Relaxed surfaces of Ti3N4 (Cmmm)

Miller indices refer to the conventional cell with roughly a = 5.9 Å, b = 8.3 Å, c = 2.9 Å. A slab's termination, or an adsorbate's site, needn't be the most stable one. Unless it was free, the lattice is the bulk crystal's, which may come from another functional.

A (010) slab (32 N and 24 Ti atoms), relaxed in r2SCAN:
56
Lattice="2.9945 0 0 0 11.9973 0 0 0 31.0343" pbc="T T F"
Ti 0 5.999 7.151
N 1.497 4.665 7.253
N 1.497 7.332 7.253
Ti 1.497 4.449 9.06
N 0 5.999 9.116
Ti 1.497 7.548 9.06
N 0 0 9.302
N 0 2.94 9.33
N 0 9.057 9.33
Ti 1.497 1.42 9.57
Ti 1.497 10.577 9.57
N 1.497 1.668 11.376
Ti 0 3.146 11.375
Ti 0 8.851 11.375
N 1.497 10.33 11.376
N 1.497 4.395 11.485
N 1.497 7.603 11.485
N 0 3.003 13.418
Ti 1.497 4.508 13.441
Ti 1.497 7.489 13.441
N 0 8.994 13.418
N 0 0 13.453
Ti 1.497 1.514 13.491
N 0 5.999 13.533
Ti 1.497 10.483 13.491
N 1.497 1.358 15.448
N 1.497 10.639 15.448
Ti 0 0 15.491
Ti 0 5.999 15.543
N 1.497 4.64 15.587
N 1.497 7.357 15.587
N 0 0 17.502
Ti 1.497 4.484 17.543
Ti 1.497 7.513 17.543
Ti 1.497 1.491 17.593
N 0 2.995 17.616
N 0 5.999 17.581
N 0 9.002 17.616
Ti 1.497 10.507 17.593
N 1.497 1.604 19.549
N 1.497 10.393 19.549
Ti 0 2.853 19.659
N 1.497 4.331 19.658
N 1.497 7.666 19.658
Ti 0 9.144 19.659
Ti 1.497 4.579 21.464
Ti 1.497 7.418 21.464
N 0 3.058 21.705
N 0 5.999 21.732
N 0 8.939 21.705
N 0 0 21.919
Ti 1.497 1.549 21.975
Ti 1.497 10.448 21.975
N 1.497 1.333 23.782
N 1.497 10.664 23.782
Ti 0 0 23.883

A (010) slab (16 N and 12 Ti atoms), relaxed in r2SCAN with the first 14 atoms held:
28
Lattice="2.9945 0 0 0 5.9987 0 0 0 29.0094" pbc="T T F"
N 0 2.999 11.434
N 0 0 11.467
Ti 1.497 1.5 11.45
Ti 1.497 4.499 11.45
Ti 0 0 13.492
N 1.497 1.355 13.492
N 1.497 4.644 13.492
N 0 0 15.517
Ti 1.497 1.5 15.534
Ti 1.497 4.499 15.534
N 0 2.999 15.551
N 1.497 1.645 17.576
Ti 0 2.999 17.576
N 1.497 4.354 17.576
N 0 0 7.183
N 0 2.999 7.293
Ti 1.497 1.433 7.469
Ti 1.497 4.566 7.469
N 1.497 1.633 9.31
N 1.497 4.366 9.31
Ti 0 2.999 9.394
N 0 2.999 19.626
N 0 0 19.713
Ti 1.497 1.505 19.711
Ti 1.497 4.493 19.711
N 1.497 1.289 21.615
N 1.497 4.71 21.615
Ti 0 0 21.705

A (021) slab (20 N and 15 Ti atoms), relaxed in r2SCAN with the first 11 atoms held:
35
Lattice="5.8854 0 0 -2.8284 5.1612 0 0 0 26.774" pbc="T T F"
N 5.767 0.07 12.17
N 2.91 0.188 12.18
N 4.29 2.519 12.18
N 1.433 2.637 12.19
Ti -0.104 1.805 13.387
Ti 2.838 1.805 13.387
Ti 1.424 4.385 13.387
N 4.243 0.973 14.584
N 1.386 1.091 14.594
N 2.767 3.421 14.594
N -0.09 3.539 14.604
N 4.374 0.894 7.576
N -1.26 4.231 7.674
Ti 5.827 0.034 8.515
Ti 3.017 0.007 8.609
Ti 4.5 2.512 8.608
N 0.009 1.633 9.63
N 1.629 4.369 9.631
N 2.989 1.716 9.753
N -1.508 4.379 9.965
Ti 1.394 0.866 10.958
Ti 2.968 3.522 10.958
Ti 4.311 0.932 11.061
Ti 1.366 2.678 15.713
Ti 2.709 0.088 15.816
Ti 4.283 2.743 15.816
N -1.529 4.392 16.809
N 2.688 1.894 17.021
N -0.217 1.977 17.144
N 1.219 4.402 17.143
Ti 1.177 1.098 18.166
Ti 2.66 3.602 18.165
Ti -0.15 3.575 18.259
N -1.778 4.539 19.1
N 1.303 2.715 19.198
